Relaxed structures: Ag4TiSe4

In Ag4TiSe4, every Se atom was replaced by S or Te. Each began in the structure of Ag4TiSe4, and the atoms and the lattice relaxed within its symmetry.

Ag4TiS4 (I-42m), relaxed in r2SCAN:
{"group": "I-42m", "cell": {"a": 6.044, "c": 10.714}, "sites": [["Ag", "4c", 0, 0.5, 0], ["Ag", "4e", 0, 0, 0.2982], ["S", "8i", 0.218, 0.218, 0.8732], ["Ti", "2a", 0, 0, 0]]}

Ag4TiTe4 (I-42m), relaxed in PBEsol:
{"group": "I-42m", "cell": {"a": 6.324, "c": 12.599}, "sites": [["Ag", "4c", 0, 0.5, 0], ["Ag", "4e", 0, 0, 0.2465], ["Te", "8i", 0.2464, 0.2464, 0.8773], ["Ti", "2a", 0, 0, 0]]}

Ag4TiS4 (I-42m), held on the lattice of Ag4TiSe4, relaxed in PBEsol:
{"group": "I-42m", "cell": {"a": 6.079, "c": 11.608}, "sites": [["Ag", "4c", 0, 0.5, 0], ["Ag", "4e", 0, 0, 0.2594], ["S", "8i", 0.2232, 0.2232, 0.8835], ["Ti", "2a", 0, 0, 0]]}

Ag4TiS4 (I-42m), held on the lattice of Ag4TiSe4, relaxed in r2SCAN:
{"group": "I-42m", "cell": {"a": 6.221, "c": 11.584}, "sites": [["Ag", "4c", 0, 0.5, 0], ["Ag", "4e", 0, 0, 0.2677], ["S", "8i", 0.2174, 0.2174, 0.8836], ["Ti", "2a", 0, 0, 0]]}
